Relaxed surfaces of Se3Pt4Ge2As3 (P21)

Miller indices refer to the conventional cell with roughly a = 6.0 Å, b = 6.0 Å, c = 12.2 Å, beta = 90.1°. A slab's termination, or an adsorbate's site, needn't be the most stable one. Unless it was free, the lattice is the bulk crystal's, which may come from another functional.

A (001) slab (6 As, 4 Ge, 8 Pt and 6 Se atoms), relaxed in r2SCAN:
24
Lattice="6.0552 0 0 0 6.0732 0 0 0 24.7474" pbc="T T F"
Se 3.892 0.774 7.168
As 0.882 2.286 7.152
Pt 0.093 0.049 7.985
Pt 3.087 3.038 7.995
As 5.439 3.735 8.452
As 2.378 5.375 8.473
Ge 2.151 2.276 10.132
Ge 5.228 0.753 10.161
Pt 2.948 0.028 10.784
Pt 5.96 3.004 10.81
Se 3.606 3.731 11.539
Se 0.595 5.368 11.58
Se 3.622 0.706 13.167
Se 0.578 2.342 13.208
Pt 2.932 3.069 13.938
Pt 5.976 6.045 13.963
Ge 5.178 3.797 14.616
Ge 2.201 5.32 14.586
As 5.406 0.698 16.275
As 2.411 2.338 16.295
Pt 0.059 3.035 16.752
Pt 3.121 6.024 16.763
As 3.909 3.787 17.596
Se 0.864 5.299 17.579

A (001) slab with H added as an adsorbate (6 As, 4 Ge, 1 H, 8 Pt and 6 Se atoms), relaxed in r2SCAN with the first 16 atoms held:
25
Lattice="6.0552 0 0 0 6.0732 0 0 0 24.7474" pbc="T T F"
Se 3.892 0.774 5.918
As 0.882 2.286 5.902
Pt 0.093 0.049 6.735
Pt 3.087 3.038 6.745
As 5.439 3.735 7.202
As 2.378 5.375 7.223
Ge 5.228 0.753 8.911
Ge 2.151 2.276 8.882
Pt 2.948 0.028 9.534
Pt 5.96 3.004 9.56
Se 3.606 3.731 10.289
Se 0.595 5.368 10.33
Se 3.622 0.706 11.917
Se 0.578 2.342 11.958
Pt 2.932 3.069 12.688
Pt 5.976 6.045 12.713
Ge 5.173 3.806 13.357
Ge 2.242 5.346 13.401
As 5.408 0.723 15.01
As 2.408 2.387 15.059
Pt 0.048 3.084 15.497
Pt 3.119 0.032 15.62
As 3.901 3.828 16.35
Se 0.817 5.362 16.384
H 3.525 0.56 17.088

A (001) slab with H added as an adsorbate (6 As, 4 Ge, 1 H, 8 Pt and 6 Se atoms), relaxed in r2SCAN with the first 16 atoms held:
25
Lattice="6.0552 0 0 0 6.0732 0 0 0 24.7474" pbc="T T F"
Se 3.892 0.774 5.918
As 0.882 2.286 5.902
Pt 0.093 0.049 6.735
Pt 3.087 3.038 6.745
As 5.439 3.735 7.202
As 2.378 5.375 7.223
Ge 5.228 0.753 8.911
Ge 2.151 2.276 8.882
Pt 2.948 0.028 9.534
Pt 5.96 3.004 9.56
Se 3.606 3.731 10.289
Se 0.595 5.368 10.33
Se 3.622 0.706 11.917
Se 0.578 2.342 11.958
Pt 2.932 3.069 12.688
Pt 5.976 6.045 12.713
Ge 5.217 3.789 13.327
Ge 2.197 5.327 13.329
As 2.311 2.301 15.016
As 5.361 0.696 15.064
Pt 0.027 3.023 15.556
Pt 3.053 6.059 15.557
As 3.833 3.795 16.191
Se 0.8 5.301 16.414
H 3.558 3.536 17.661

A (001) slab with S added as an adsorbate (6 As, 4 Ge, 8 Pt, 1 S and 6 Se atoms), relaxed in r2SCAN with the first 16 atoms held:
25
Lattice="6.0552 0 0 0 6.0732 0 0 0 24.7474" pbc="T T F"
Se 3.892 0.774 5.918
As 0.882 2.286 5.902
Pt 0.093 0.049 6.735
Pt 3.087 3.038 6.745
As 5.439 3.735 7.202
As 2.378 5.375 7.223
Ge 5.228 0.753 8.911
Ge 2.151 2.276 8.882
Pt 2.948 0.028 9.534
Pt 5.96 3.004 9.56
Se 3.606 3.731 10.289
Se 0.595 5.368 10.33
Se 3.622 0.706 11.917
Se 0.578 2.342 11.958
Pt 2.932 3.069 12.688
Pt 5.976 6.045 12.713
Ge 5.231 3.779 13.347
Ge 2.196 5.328 13.337
As 5.35 0.704 15.02
As 2.289 2.298 15.013
Pt 6.041 3.035 15.544
Pt 3.033 0.003 15.567
As 3.82 3.793 16.207
Se 0.773 5.349 16.385
S 4.752 2.918 17.917

A (001) slab (6 As, 4 Ge, 8 Pt and 6 Se atoms), relaxed in HSE06+D4 with the first 16 atoms held:
24
Lattice="6.0552 0 0 0 6.0732 0 0 0 24.7474" pbc="T T F"
Se 3.892 0.774 5.918
As 0.882 2.286 5.902
Pt 0.093 0.049 6.735
Pt 3.087 3.038 6.745
As 5.439 3.735 7.202
As 2.378 5.375 7.223
Ge 5.228 0.753 8.911
Ge 2.151 2.276 8.882
Pt 2.948 0.028 9.534
Pt 5.96 3.004 9.56
Se 3.606 3.731 10.289
Se 0.595 5.368 10.33
Se 3.622 0.706 11.917
Se 0.578 2.342 11.958
Pt 2.932 3.069 12.688
Pt 5.976 6.045 12.713
Ge 5.169 3.806 13.347
Ge 2.197 5.315 13.312
As 5.449 0.703 14.99
As 2.458 2.335 15.009
Pt 0.121 3.031 15.447
Pt 3.17 6.041 15.46
As 3.974 3.814 16.242
Se 0.922 5.29 16.233

A (001) slab with H added as an adsorbate (6 As, 4 Ge, 1 H, 8 Pt and 6 Se atoms), relaxed in HSE06+D4 with the first 16 atoms held:
25
Lattice="6.0552 0 0 0 6.0732 0 0 0 24.7474" pbc="T T F"
Se 3.892 0.774 5.918
As 0.882 2.286 5.902
Pt 0.093 0.049 6.735
Pt 3.087 3.038 6.745
As 5.439 3.735 7.202
As 2.378 5.375 7.223
Ge 5.228 0.753 8.911
Ge 2.151 2.276 8.882
Pt 2.948 0.028 9.534
Pt 5.96 3.004 9.56
Se 3.606 3.731 10.289
Se 0.595 5.368 10.33
Se 3.622 0.706 11.917
Se 0.578 2.342 11.958
Pt 2.932 3.069 12.688
Pt 5.976 6.045 12.713
Ge 5.163 3.816 13.336
Ge 2.243 5.345 13.377
As 5.443 0.724 14.974
As 2.448 2.38 15.022
Pt 0.102 3.08 15.441
Pt 3.157 0.039 15.564
As 3.955 3.845 16.26
Se 0.864 5.351 16.301
H 3.574 0.559 17.027

A (001) slab with S added as an adsorbate (6 As, 4 Ge, 8 Pt, 1 S and 6 Se atoms), relaxed in HSE06+D4 with the first 16 atoms held:
25
Lattice="6.0552 0 0 0 6.0732 0 0 0 24.7474" pbc="T T F"
Se 3.892 0.774 5.918
As 0.882 2.286 5.902
Pt 0.093 0.049 6.735
Pt 3.087 3.038 6.745
As 5.439 3.735 7.202
As 2.378 5.375 7.223
Ge 5.228 0.753 8.911
Ge 2.151 2.276 8.882
Pt 2.948 0.028 9.534
Pt 5.96 3.004 9.56
Se 3.606 3.731 10.289
Se 0.595 5.368 10.33
Se 3.622 0.706 11.917
Se 0.578 2.342 11.958
Pt 2.932 3.069 12.688
Pt 5.976 6.045 12.713
Ge 5.227 3.784 13.322
Ge 2.189 5.322 13.307
As 5.383 0.708 14.987
As 2.317 2.291 14.975
Pt 3.073 0.003 15.516
Pt 0.027 3.031 15.495
As 3.856 3.801 16.11
Se 0.814 5.336 16.298
S 4.831 2.928 17.797
